Relaxed structures from a DFT study of an O vacancy near the interface of orthorhombic HfO2(100) on amorphous SiO2

They can include metastable forms and reference structures, such as a clean host or a free molecule. Learned potentials proposed many of the starting structures, and made any amorphous part.

A reaction's end (H2Hf50O173Si37), relaxed in HSE06 under constraints:
262
Lattice="11.2608 0 0 0.0512 11.2991 0 0 0 25.829" pbc="T T T"
O 9.632 7.99 0.002
O 11.156 10.236 0.025
O 6.705 1.091 0.142
O 2.865 6.021 0.171
O 4.929 7.652 0.233
O 9.263 1.935 0.313
O 0.327 6.782 0.321
O 7.228 8.865 0.267
O 4.858 4.164 0.418
O 2.432 10.927 0.387
Hf 2.383 1.851 0.946
Hf 1.075 4.971 0.942
Hf 9.06 4.139 0.953
Hf 3.533 9.301 1.081
Hf 11.233 8.592 1.185
Hf 4.606 5.88 1.303
Hf 6.787 10.702 1.261
Hf 10.412 0.625 1.433
Hf 5.866 2.809 1.351
Hf 8.179 7.399 1.399
O 8.74 10.729 1.748
O 4.203 1.629 1.791
O 10.851 3.725 1.846
O 6.54 6.209 1.879
O 1.836 8.448 1.886
O 7.649 3.347 2.418
O 1.997 3.414 2.423
O 5.292 10.082 2.406
O 0.924 1.116 2.452
O 9.863 7.931 2.547
O 8.838 5.613 2.567
O 6.444 1.04 2.714
O 3.19 5.59 2.665
O 4.127 7.906 2.653
O 10.979 10.212 2.667
O 0.699 6.148 2.94
O 5.268 4.031 3.022
O 7.453 8.663 2.986
O 2.997 10.711 3.039
O 9.752 1.64 3.112
Hf 4.576 0.537 3.604
Hf 0.24 2.861 3.607
Hf 7.01 5.123 3.64
Hf 2.386 7.319 3.606
Hf 9.213 9.688 3.703
Hf 7.9 1.83 4.013
Hf 3.397 4.08 4.013
Hf 10.242 6.305 4.006
Hf 5.605 8.586 3.97
Hf 1.241 10.859 3.983
O 3.467 1.988 4.473
O 10.277 4.246 4.511
O 5.782 6.529 4.483
O 1.226 8.775 4.497
O 8.033 11.079 4.521
O 0.492 1.312 5.031
O 7.249 3.58 5.046
O 9.5 8.102 5.031
O 5.013 10.351 5.038
O 2.713 5.832 5.111
O 1.649 3.562 5.202
O 8.407 5.833 5.183
O 10.652 10.364 5.24
O 6.126 1.326 5.295
O 3.909 8.082 5.264
O 9.103 2.041 5.75
O 4.621 4.277 5.723
O 0.144 6.538 5.715
O 6.882 8.83 5.685
O 2.42 11.067 5.739
Hf 0.045 8.626 6.246
Hf 2.271 1.82 6.272
Hf 9.043 4.091 6.265
Hf 4.509 6.347 6.273
Hf 6.793 10.889 6.274
Hf 10.305 0.652 6.602
Hf 1.334 5.14 6.642
Hf 8.035 7.428 6.564
Hf 3.605 9.669 6.631
Hf 5.8 2.888 6.656
O 10.879 3.979 7.148
O 6.343 6.242 7.115
O 1.884 8.54 7.121
O 8.617 10.808 7.133
O 4.079 1.745 7.203
O 0.818 1.164 7.619
O 9.815 7.962 7.591
O 7.578 3.443 7.69
O 3.107 5.684 7.689
O 5.374 10.231 7.692
O 8.682 5.681 7.765
O 10.967 10.207 7.801
O 6.456 1.188 7.917
O 1.976 3.41 7.9
O 4.212 7.987 7.889
O 0.737 6.279 8.316
O 7.463 8.525 8.336
O 9.735 1.73 8.405
O 5.205 3.959 8.431
O 3.035 10.792 8.403
Hf 0.184 2.903 8.93
Hf 6.87 5.223 8.883
Hf 2.437 7.434 8.871
Hf 9.159 9.736 8.859
Hf 4.697 0.661 8.957
Hf 10.1 6.426 9.077
Hf 1.17 10.82 9.161
Hf 7.898 1.922 9.283
Hf 5.65 8.697 9.302
Hf 3.372 4.046 9.373
O 1.135 8.782 9.605
O 10.219 4.337 9.718
O 5.629 6.607 9.704
O 8.056 11.178 9.814
O 3.495 1.969 10.008
O 0.583 1.259 10.176
O 9.539 8.174 10.178
O 2.711 5.86 10.26
O 8.349 5.963 10.326
O 7.277 3.711 10.352
O 10.611 10.395 10.374
O 5.038 10.47 10.352
O 6.155 1.476 10.553
O 1.588 3.586 10.561
O 3.889 8.233 10.605
O 11.129 6.559 10.856
O 6.937 8.935 10.96
O 9.109 2.182 11.083
O 4.618 4.305 11.092
O 2.171 10.821 11.124
Hf 9.043 4.259 11.415
Hf 0.09 8.579 11.409
Hf 4.416 6.401 11.482
Hf 2.138 1.603 11.553
Hf 6.844 10.957 11.591
Hf 10.168 0.537 11.748
H 1.821 7.881 11.652
Hf 1.148 5.458 11.813
Hf 8.158 7.522 11.783
Hf 5.975 3.035 12.005
O 6.359 6.281 12.138
Hf 3.579 9.717 12.162
O 10.877 4.048 12.346
O 8.568 11.093 12.487
O 0.342 1.709 12.68
O 9.738 8.299 12.78
O 3.553 0.674 12.87
O 8.809 5.791 12.917
O 2.873 5.862 12.855
H 0.68 7.029 12.922
O 6.193 1.217 13.023
O 11.061 10.299 12.956
O 7.55 3.761 13.148
O 5.338 10.276 13.122
O 2.151 3.104 13.198
O 4.629 7.625 13.219
Si 0.461 3.235 13.514
O 7.288 8.163 13.542
O 4.693 3.178 13.559
Si 6.113 7.116 13.58
Si 4.939 0.471 13.737
O 2.538 9.4 13.819
Si 10.233 9.31 13.959
O 0.891 4.954 14.055
Si 7.885 5.101 14.084
Si 3.341 3.347 14.356
Si 2.254 5.805 14.393
O 6.526 5.886 14.592
O 0.156 8.596 14.786
O 11.028 2.737 14.858
Si 1.748 8.695 15.028
O 3.229 4.757 15.129
O 9.134 9.649 15.097
O 2.236 7.157 15.23
O 4.886 0.625 15.362
O 8.786 4.966 15.415
O 2.943 2.22 15.452
O 0.423 0.324 15.926
Si 11.062 1.792 16.149
Si 4.19 1.739 16.355
O 9.473 7.357 16.407
O 5.09 3.092 16.508
O 1.83 9.484 16.462
O 9.518 1.563 16.579
Si 9.209 8.953 16.578
Si 9.416 5.769 16.684
Si 0.643 10.436 17.032
O 10.817 5.042 17.062
O 0.584 2.631 17.296
O 7.512 3.09 17.266
O 10.49 9.654 17.308
O 7.808 9.172 17.415
Si 6.052 3.575 17.712
Si 8.697 2.173 17.821
O 3.766 1.307 17.858
O 8.603 5.558 18.046
Si 11.078 3.81 18.098
O 6.078 5.15 18.112
O 1.045 11.175 18.422
O 8.037 0.978 18.671
O 9.723 3.103 18.669
Si 7.108 8.918 18.881
O 5.587 2.747 19.016
Si 7.325 5.806 18.959
O 5.498 9.072 19.188
Si 4.302 1.825 19.321
O 0.697 4.299 19.332
O 7.317 7.375 19.253
O 1.307 6.868 19.671
Si 8.495 0.094 19.938
O 7.857 9.936 19.894
Si 0.407 10.897 19.884
O 10.131 11.295 19.91
O 4.772 0.537 20.142
O 0.539 9.316 20.064
O 3.321 2.641 20.339
O 7.463 5.069 20.383
Si 1.187 5.409 20.36
O 3.096 8.713 20.377
Si 1.566 8.203 20.551
Si 4.702 8.777 20.593
O 2.655 5.071 20.901
O 1.066 0.408 21.076
O 5.1 4.322 21.194
O 8.093 0.874 21.272
O 5.194 7.422 21.333
Si 3.586 3.874 21.397
O 0.206 5.502 21.649
Si 4.727 0.174 21.72
Si 6.6 4.607 21.664
O 5.061 9.898 21.709
O 1.101 7.913 22.078
O 7.267 3.253 22.213
O 3.304 0.467 22.365
Si 7.303 1.661 22.403
Si 1.721 0.654 22.519
O 5.819 1.041 22.529
O 6.503 5.755 22.807
Si 0.464 6.606 22.813
Si 5.467 7.003 22.877
O 3.376 3.643 22.992
O 1.392 2.126 23.11
O 4.091 6.673 23.64
O 1.255 10.889 23.64
O 10.361 6.765 23.657
O 6.169 8.201 23.738
O 8.126 1.426 23.779
O 1.617 6.203 23.852
Si 2.5 2.843 24.101
Si 2.826 6.95 24.647
O 3.295 1.741 24.95
O 2.659 8.478 25.14
Si 10.135 6.446 25.247
Si 5.857 8.681 25.23
Si 1.14 11.078 25.225
Si 7.903 1.939 25.264
O 1.857 3.581 25.458
O 10.621 4.8 25.504
O 7.402 3.434 25.615
O 5.185 10.104 25.614
O 0.574 1.241 25.75
O 8.589 5.906 25.798

A reaction's end (H2Hf50O173Si37), relaxed in HSE06:
262
Lattice="11.2608 0 0 0.0512 11.2991 0 0 0 25.829" pbc="T T T"
O 9.647 7.981 0.009
O 11.169 10.229 0.034
O 6.716 1.083 0.151
O 2.879 6.016 0.162
O 4.942 7.646 0.222
O 9.275 1.92 0.298
O 0.343 6.774 0.326
O 7.24 8.855 0.264
O 4.87 4.155 0.422
O 2.449 10.925 0.387
Hf 2.399 1.843 0.947
Hf 9.076 4.126 0.952
Hf 1.092 4.967 0.956
Hf 3.547 9.297 1.085
Hf 11.25 8.582 1.191
Hf 4.62 5.878 1.294
Hf 6.805 10.691 1.263
Hf 10.424 0.617 1.433
Hf 5.879 2.8 1.356
Hf 8.194 7.389 1.401
O 4.22 1.615 1.791
O 10.867 3.71 1.846
O 8.755 10.718 1.752
O 6.555 6.197 1.878
O 1.852 8.439 1.894
O 0.941 1.101 2.449
O 7.667 3.333 2.42
O 2.012 3.4 2.432
O 5.311 10.066 2.407
O 8.855 5.601 2.571
O 4.149 7.888 2.645
O 9.882 7.916 2.552
O 6.459 1.025 2.723
O 3.204 5.575 2.656
O 10.993 10.2 2.67
O 0.716 6.133 2.945
O 5.288 4.016 3.026
O 7.473 8.652 2.984
O 3.016 10.693 3.027
O 9.767 1.63 3.11
Hf 4.59 0.52 3.604
Hf 0.258 2.847 3.609
Hf 7.03 5.107 3.639
Hf 2.412 7.306 3.608
Hf 9.235 9.67 3.706
Hf 7.918 1.815 4.016
Hf 3.416 4.066 4.011
Hf 10.261 6.289 4.011
Hf 5.627 8.571 3.966
Hf 1.259 10.843 3.979
O 3.49 1.975 4.469
O 10.296 4.234 4.513
O 5.801 6.514 4.478
O 1.247 8.757 4.504
O 8.064 11.065 4.53
O 0.512 1.294 5.019
O 7.27 3.565 5.048
O 9.524 8.086 5.041
O 5.04 10.332 5.033
O 2.734 5.813 5.106
O 1.668 3.546 5.207
O 8.427 5.818 5.19
O 3.922 8.063 5.247
O 10.672 10.347 5.242
O 6.158 1.305 5.31
O 9.127 2.03 5.749
O 4.651 4.26 5.716
O 0.164 6.521 5.727
O 6.911 8.81 5.681
O 2.451 11.052 5.718
Hf 2.293 1.801 6.267
Hf 9.057 4.079 6.271
Hf 4.545 6.331 6.26
Hf 0.065 8.607 6.252
Hf 6.823 10.865 6.277
Hf 10.318 0.634 6.599
Hf 1.349 5.122 6.645
Hf 8.069 7.412 6.577
Hf 3.63 9.652 6.619
Hf 5.828 2.873 6.656
O 10.892 3.969 7.145
O 6.38 6.227 7.107
O 1.9 8.53 7.142
O 4.11 1.736 7.195
O 8.639 10.793 7.159
O 0.831 1.136 7.587
O 9.846 7.936 7.615
O 7.6 3.434 7.7
O 3.131 5.659 7.669
O 5.397 10.218 7.678
O 8.713 5.669 7.788
O 10.998 10.169 7.795
O 1.986 3.388 7.894
O 4.254 7.966 7.855
O 6.493 1.164 7.952
O 7.487 8.538 8.327
O 9.745 1.728 8.4
O 5.23 3.96 8.406
O 0.754 6.234 8.365
O 3.064 10.783 8.36
Hf 4.72 0.644 8.949
Hf 0.181 2.883 8.91
Hf 6.894 5.212 8.888
Hf 2.5 7.398 8.861
Hf 9.204 9.704 8.862
Hf 10.123 6.377 9.132
Hf 1.209 10.79 9.146
Hf 7.918 1.935 9.327
Hf 3.409 4.042 9.33
Hf 5.68 8.687 9.293
O 10.2 4.285 9.738
O 5.644 6.614 9.669
O 1.22 8.702 9.692
O 8.254 11.222 9.94
O 3.537 1.994 9.97
O 0.614 1.242 10.097
O 2.746 5.818 10.226
O 9.561 8.144 10.194
O 8.324 5.961 10.336
O 10.694 10.309 10.334
O 5.073 10.442 10.323
O 7.276 3.706 10.38
O 6.172 1.451 10.575
O 1.587 3.564 10.572
O 3.814 8.212 10.569
O 6.985 8.948 10.934
O 4.65 4.319 11.03
O 10.97 6.391 11.04
O 2.314 10.922 10.991
O 9.113 2.203 11.134
Hf 9.035 4.281 11.448
Hf 4.439 6.416 11.435
Hf 0.16 8.472 11.423
Hf 2.168 1.606 11.463
Hf 10.001 0.401 11.637
Hf 6.785 10.952 11.639
Hf 1.218 5.348 11.834
H 1.578 7.248 11.805
Hf 8.221 7.535 11.803
Hf 5.912 3.061 12.04
O 6.366 6.369 12.123
H 1.792 8.94 12.244
Hf 3.513 9.729 12.175
O 10.816 3.991 12.499
O 0.303 1.485 12.586
O 8.485 11.062 12.571
O 3.525 0.819 12.85
O 3.065 5.782 12.847
O 8.757 5.801 12.943
O 9.882 8.158 12.861
O 10.984 10.294 12.891
O 6.135 1.296 13.076
O 4.626 7.776 13.107
O 5.317 10.358 13.111
O 1.91 3.245 13.228
O 7.44 3.818 13.183
Si 0.286 2.875 13.384
O 4.511 3.316 13.523
Si 6.095 7.246 13.53
O 7.308 8.257 13.508
Si 4.869 0.527 13.748
O 0.845 5.841 13.784
Si 10.36 9.266 13.971
Si 7.788 5.162 14.097
O 2.815 9.791 14.068
Si 2.333 6.075 14.323
Si 3.164 3.464 14.35
O 6.458 6.018 14.574
O 0.414 8.669 14.693
O 11.015 2.679 14.848
Si 1.974 8.9 15.09
O 9.263 9.594 15.111
O 2.913 4.826 15.172
O 2.615 7.407 15.159
O 4.81 0.7 15.368
O 2.854 2.293 15.43
O 8.673 4.993 15.437
O 0.394 0.297 15.957
Si 11.031 1.76 16.174
Si 4.108 1.826 16.331
O 9.529 7.339 16.407
O 5.019 3.175 16.495
O 9.478 1.56 16.575
Si 9.253 8.926 16.6
O 1.877 9.532 16.596
Si 9.392 5.758 16.678
O 10.78 4.991 17.012
Si 0.645 10.447 17.102
O 7.461 3.085 17.249
O 0.548 2.615 17.302
O 7.835 9.148 17.408
O 10.517 9.622 17.36
Si 6.011 3.605 17.697
O 3.691 1.387 17.838
Si 8.649 2.175 17.811
Si 11.04 3.801 18.091
O 6.078 5.177 18.105
O 8.611 5.571 18.063
O 1 11.241 18.47
O 7.998 0.976 18.661
O 9.68 3.099 18.66
Si 7.101 8.913 18.866
O 5.543 2.779 19
Si 7.323 5.812 18.966
O 5.484 9.058 19.151
Si 4.254 1.86 19.302
O 0.651 4.317 19.319
O 7.32 7.379 19.269
O 1.268 6.884 19.662
Si 8.45 0.101 19.936
O 7.815 9.944 19.887
Si 0.365 10.922 19.922
O 10.082 11.286 19.933
O 4.726 0.559 20.104
O 0.536 9.344 20.082
O 3.29 2.664 20.346
Si 1.156 5.422 20.348
O 7.45 5.063 20.383
O 3.086 8.705 20.355
Si 1.554 8.212 20.546
Si 4.692 8.78 20.562
O 2.628 5.089 20.886
O 1 0.446 21.113
O 5.076 4.348 21.192
O 8.045 0.894 21.26
O 5.192 7.436 21.319
Si 3.562 3.899 21.396
O 0.189 5.509 21.648
Si 4.696 0.188 21.682
Si 6.579 4.619 21.665
O 5.051 9.915 21.663
O 1.1 7.914 22.075
O 7.234 3.265 22.227
O 3.275 0.463 22.338
Si 7.264 1.672 22.401
Si 1.701 0.667 22.535
O 5.777 1.058 22.505
O 6.496 5.773 22.802
Si 0.464 6.608 22.812
Si 5.463 7.023 22.864
O 3.357 3.665 22.992
O 1.386 2.136 23.135
O 4.087 6.692 23.627
O 1.256 10.886 23.648
O 10.366 6.764 23.663
O 6.167 8.221 23.724
O 8.094 1.42 23.77
O 1.62 6.205 23.848
Si 2.506 2.851 24.109
Si 2.828 6.953 24.644
O 3.309 1.746 24.945
O 2.66 8.478 25.147
Si 5.868 8.681 25.226
Si 1.152 11.071 25.232
Si 7.907 1.93 25.262
Si 10.15 6.438 25.252
O 1.871 3.578 25.474
O 10.638 4.793 25.51
O 7.414 3.426 25.619
O 5.198 10.102 25.62
O 0.588 1.235 25.754
O 8.604 5.896 25.802

A reaction's end (Hf50O173Si37), relaxed in HSE06:
260
Lattice="11.2608 0 0 0.0512 11.2991 0 0 0 25.829" pbc="T T T"
O 9.646 7.974 0.014
O 11.167 10.222 0.039
O 6.715 1.079 0.153
O 2.875 6.01 0.163
O 4.939 7.643 0.222
O 9.274 1.913 0.298
O 0.341 6.767 0.327
O 7.239 8.846 0.265
O 4.869 4.149 0.427
O 2.447 10.918 0.387
Hf 2.398 1.836 0.947
Hf 9.076 4.119 0.956
Hf 1.091 4.96 0.959
Hf 3.547 9.293 1.086
Hf 11.252 8.574 1.193
Hf 4.619 5.875 1.293
Hf 6.806 10.684 1.261
Hf 10.423 0.611 1.434
Hf 5.879 2.794 1.358
Hf 8.194 7.382 1.404
O 4.221 1.607 1.787
O 8.757 10.711 1.752
O 10.866 3.705 1.851
O 6.554 6.192 1.883
O 1.854 8.431 1.897
O 0.941 1.095 2.448
O 7.669 3.326 2.423
O 2.013 3.393 2.435
O 5.312 10.056 2.4
O 8.854 5.594 2.578
O 4.151 7.88 2.646
O 9.885 7.907 2.555
O 6.461 1.017 2.725
O 3.209 5.567 2.658
O 10.994 10.193 2.673
O 0.721 6.124 2.945
O 5.292 4.003 3.033
O 7.477 8.648 2.984
O 3.016 10.686 3.023
O 9.768 1.626 3.111
Hf 4.591 0.512 3.6
Hf 0.26 2.84 3.61
Hf 7.032 5.098 3.644
Hf 2.415 7.297 3.611
Hf 9.239 9.662 3.709
Hf 7.92 1.811 4.017
Hf 3.421 4.059 4.013
Hf 10.267 6.28 4.015
Hf 5.633 8.559 3.962
Hf 1.261 10.837 3.978
O 3.49 1.967 4.465
O 10.306 4.227 4.524
O 5.807 6.504 4.483
O 1.254 8.754 4.504
O 8.073 11.061 4.53
O 0.513 1.286 5.016
O 9.533 8.077 5.045
O 5.048 10.319 5.016
O 7.274 3.56 5.053
O 2.742 5.805 5.11
O 1.673 3.538 5.214
O 8.438 5.808 5.203
O 3.929 8.052 5.246
O 10.675 10.342 5.249
O 6.161 1.297 5.312
O 4.657 4.253 5.719
O 0.177 6.517 5.722
O 6.926 8.797 5.675
O 2.458 11.048 5.717
O 9.13 2.029 5.752
Hf 2.295 1.794 6.265
Hf 9.068 4.075 6.284
Hf 4.553 6.322 6.269
Hf 0.073 8.6 6.253
Hf 6.827 10.852 6.268
Hf 10.315 0.632 6.6
Hf 1.357 5.116 6.649
Hf 8.085 7.401 6.584
Hf 3.633 9.639 6.607
Hf 5.834 2.87 6.654
O 6.398 6.211 7.109
O 1.907 8.527 7.136
O 4.109 1.743 7.189
O 10.895 3.968 7.169
O 8.637 10.798 7.167
O 0.824 1.137 7.578
O 9.863 7.934 7.622
O 5.391 10.206 7.64
O 7.607 3.432 7.703
O 3.139 5.644 7.674
O 8.748 5.672 7.823
O 4.255 7.946 7.847
O 10.99 10.177 7.801
O 1.98 3.38 7.913
O 6.496 1.158 7.952
O 0.766 6.244 8.34
O 7.496 8.538 8.316
O 9.738 1.755 8.416
O 5.241 3.946 8.415
O 3.066 10.781 8.365
Hf 4.722 0.635 8.937
Hf 0.181 2.882 8.93
Hf 6.924 5.197 8.891
Hf 2.489 7.394 8.867
Hf 9.194 9.698 8.867
Hf 1.211 10.794 9.12
Hf 10.172 6.413 9.176
Hf 7.899 1.913 9.334
Hf 3.419 4.006 9.331
Hf 5.686 8.669 9.27
O 1.209 8.74 9.649
O 5.679 6.581 9.673
O 10.302 4.354 9.837
O 3.514 1.94 9.976
O 8.259 11.22 9.953
O 0.626 1.226 10.083
O 2.739 5.793 10.227
O 9.55 8.137 10.198
O 5.124 10.425 10.238
O 10.677 10.334 10.345
O 7.278 3.697 10.385
O 8.388 5.948 10.377
O 3.853 8.157 10.513
O 6.16 1.44 10.601
O 1.605 3.526 10.604
O 6.972 8.922 10.936
O 4.642 4.279 11.037
O 0.05 6.606 11.005
O 9.112 2.203 11.136
O 2.209 10.8 11.092
Hf 4.449 6.369 11.417
Hf 0.198 8.673 11.441
Hf 2.151 1.557 11.491
Hf 9.006 4.259 11.477
Hf 9.935 0.404 11.653
Hf 6.695 10.914 11.66
Hf 1.24 5.275 11.822
Hf 8.216 7.54 11.809
Hf 5.889 3.031 12.09
O 6.37 6.336 12.128
Hf 3.312 9.457 12.179
O 10.816 3.998 12.499
O 0.268 1.487 12.584
O 8.432 11.039 12.571
O 3.023 5.767 12.813
O 9.885 8.167 12.835
O 3.455 0.991 12.92
O 10.977 10.291 12.917
O 8.763 5.792 12.958
O 6.065 1.253 13.103
O 4.601 7.707 13.117
O 5.165 10.338 13.055
O 1.888 3.265 13.24
O 7.453 3.795 13.195
Si 0.274 2.873 13.39
Si 6.085 7.209 13.532
O 7.276 8.248 13.509
O 4.529 3.399 13.563
Si 4.765 0.488 13.743
O 0.814 5.867 13.738
Si 10.312 9.249 13.985
O 2.669 9.784 14.044
Si 7.796 5.146 14.112
Si 2.294 6.096 14.295
Si 3.154 3.485 14.358
O 6.463 5.996 14.584
O 10.985 2.68 14.847
O 0.315 8.653 14.779
Si 1.888 8.881 15.104
O 9.193 9.589 15.101
O 2.875 4.855 15.157
O 2.569 7.409 15.164
O 4.733 0.653 15.371
O 2.835 2.324 15.444
O 8.678 4.978 15.45
O 0.374 0.299 15.952
Si 11.013 1.762 16.174
Si 4.079 1.809 16.332
O 9.487 7.342 16.418
O 5.018 3.14 16.492
O 9.463 1.556 16.581
Si 9.206 8.932 16.597
O 1.834 9.525 16.609
Si 9.379 5.76 16.692
O 10.772 5.006 17.032
Si 0.605 10.449 17.102
O 0.534 2.621 17.296
O 7.452 3.08 17.26
O 7.789 9.15 17.403
O 10.463 9.643 17.354
Si 5.996 3.587 17.698
O 3.663 1.381 17.844
Si 8.639 2.17 17.821
Si 11.03 3.802 18.096
O 6.056 5.161 18.101
O 8.592 5.562 18.072
O 0.957 11.248 18.468
O 7.989 0.969 18.667
O 9.673 3.095 18.666
Si 7.067 8.908 18.864
O 5.525 2.767 19.003
Si 7.297 5.803 18.963
O 5.454 9.058 19.155
Si 4.233 1.853 19.305
O 0.646 4.306 19.326
O 7.285 7.372 19.257
O 1.252 6.877 19.664
Si 8.427 0.088 19.942
O 7.791 9.933 19.885
Si 0.342 10.916 19.925
O 10.058 11.27 19.958
O 4.71 0.554 20.11
O 0.523 9.338 20.071
O 3.272 2.659 20.349
O 7.43 5.059 20.382
Si 1.147 5.415 20.352
O 3.067 8.698 20.366
Si 1.534 8.206 20.547
Si 4.672 8.777 20.571
O 2.62 5.089 20.889
O 0.984 0.438 21.114
O 5.062 4.34 21.196
O 8.015 0.879 21.264
O 5.18 7.433 21.322
Si 3.548 3.893 21.398
Si 4.68 0.185 21.688
Si 6.565 4.612 21.666
O 0.18 5.5 21.652
O 5.033 9.912 21.672
O 1.075 7.913 22.074
O 7.222 3.258 22.227
O 3.259 0.462 22.34
Si 7.246 1.666 22.405
Si 1.684 0.661 22.536
O 5.757 1.056 22.516
O 6.486 5.766 22.803
Si 0.452 6.602 22.814
Si 5.455 7.018 22.866
O 3.341 3.661 22.994
O 1.37 2.13 23.139
O 4.081 6.688 23.631
O 1.245 10.879 23.649
O 10.356 6.754 23.667
O 6.165 8.214 23.724
O 8.085 1.416 23.769
O 1.613 6.206 23.847
Si 2.493 2.843 24.11
Si 2.821 6.949 24.646
O 3.3 1.738 24.942
O 2.654 8.473 25.15
Si 5.867 8.675 25.225
Si 1.149 11.064 25.234
Si 7.905 1.926 25.262
Si 10.147 6.43 25.256
O 1.866 3.571 25.477
O 10.636 4.786 25.513
O 7.413 3.421 25.623
O 5.199 10.098 25.617
O 0.585 1.228 25.756
O 8.602 5.888 25.807
